Relaxed structures: P63/mmc NbSe2(0001) on I41/amd YVO4(100)

4 cells of NbSe2(0001) on 1 of YVO4(100), with [1-100] along [001]; the film is strained by +4.7% and +2.5% in the plane and −2.5% along its normal. The learned potential PET-MAD placed the film on the substrate, for up to three pairs of terminations. DFT then relaxed up to 6 Å on each side of the interface, with the rest of the substrate held and the rest of the film rigid, and the same atoms of each slab alone.

The interface (8 Nb, 48 O, 16 Se, 12 V and 12 Y atoms), relaxed in r2SCAN+rVV10:
96
Lattice="6.2837 0 0 0 7.1039 0 0 0 44.8" pbc="T T F"
O 5.881 0.001 6.513
O 5.119 3.547 6.512
O 3.581 1.297 7.647
O 1.136 2.249 7.646
O 1.136 4.851 7.641
O 3.584 5.801 7.644
V 6.276 3.55 7.698
V 4.726 7.101 7.701
Y 3.182 3.549 7.838
Y 1.534 7.101 7.837
O 5.217 3.552 9.076
O 5.785 7.098 9.078
O 2.678 3.553 10.014
O 2.038 7.1 10.015
V 3.14 0 11.326
O 4.229 1.308 11.329
O 0.488 2.243 11.329
V 1.575 3.552 11.325
Y 4.727 3.552 11.3
O 0.484 4.859 11.33
O 4.228 5.795 11.334
Y 6.272 7.103 11.303
O 2.048 0 12.631
O 2.665 3.552 12.631
O 5.807 0 13.556
O 5.189 3.552 13.556
Y 1.571 0 14.869
V 4.713 0 14.869
O 3.619 1.313 14.869
O 1.094 2.239 14.869
V 0 3.552 14.869
Y 3.142 3.552 14.869
O 1.094 4.865 14.869
O 3.619 5.79 14.869
O 5.807 0 16.183
O 5.189 3.552 16.183
O 2.048 0 17.108
O 2.665 3.552 17.108
Y 0 0 18.421
V 3.142 0 18.421
O 4.236 1.313 18.421
O 0.477 2.239 18.421
V 1.571 3.552 18.421
Y 4.713 3.552 18.421
O 0.477 4.865 18.421
O 4.236 5.79 18.421
O 2.048 0 19.735
O 2.665 3.552 19.735
O 5.807 0 20.66
O 5.189 3.552 20.66
Y 1.574 0.001 21.966
V 4.713 0.001 21.965
O 3.629 1.313 21.955
O 1.084 2.241 21.96
Y 3.135 3.553 21.975
V 6.281 3.553 21.968
O 1.084 4.864 21.959
O 3.628 5.793 21.956
O 5.809 0.001 23.281
O 5.19 3.554 23.288
O 2.069 0.003 24.171
O 2.639 3.556 24.188
Y 0.023 0.004 25.468
V 3.139 0.004 25.521
Y 4.701 3.556 25.489
O 4.268 1.313 25.586
O 0.457 2.248 25.63
V 1.588 3.556 25.551
O 0.457 4.864 25.63
O 4.268 5.799 25.588
O 1.996 0.005 26.728
O 2.739 3.556 26.754
Se 5.217 0.008 28.981
Se 2.003 1.787 29.019
Se 5.189 3.559 28.981
Se 2.004 5.331 29.019
Nb 4.058 1.777 30.595
Nb 4.058 5.343 30.595
Nb 1.051 0.007 30.661
Nb 1.048 3.559 30.655
Se 5.172 0.008 32.193
Se 5.163 3.56 32.184
Se 2.044 1.787 32.3
Se 2.044 5.333 32.3
Se 3.086 0.008 35.262
Se 6.228 1.784 35.262
Se 3.086 3.56 35.262
Se 6.228 5.336 35.262
Nb 1.002 0.009 36.864
Nb 4.144 1.785 36.864
Nb 1.002 3.561 36.864
Nb 4.144 5.337 36.864
Se 3.087 0.006 38.486
Se 6.229 1.782 38.486
Se 3.087 3.558 38.486
Se 6.229 5.334 38.486

The strained slab of P63/mmc NbSe2(0001) alone (8 Nb and 16 Se atoms), relaxed in r2SCAN+rVV10:
24
Lattice="6.2837 0 0 0 7.1039 0 0 0 22.4" pbc="T T F"
Se 5.15 0.006 6.459
Se 2.006 1.782 6.453
Se 5.15 3.558 6.459
Se 2.005 5.334 6.453
Nb 0.969 0.005 8.092
Nb 4.097 1.781 8.091
Nb 0.97 3.557 8.092
Nb 4.097 5.333 8.091
Se 5.144 0.005 9.706
Se 2.001 1.781 9.712
Se 5.144 3.557 9.705
Se 2.001 5.333 9.712
Se 3.098 0 12.653
Se 6.24 1.776 12.653
Se 3.098 3.552 12.653
Se 6.24 5.328 12.653
Nb 1.014 0 14.254
Nb 4.156 1.776 14.254
Nb 1.014 3.552 14.254
Nb 4.156 5.328 14.254
Se 6.241 1.774 15.876
Se 3.1 3.55 15.876
Se 6.241 5.326 15.876
Se 3.1 7.102 15.876
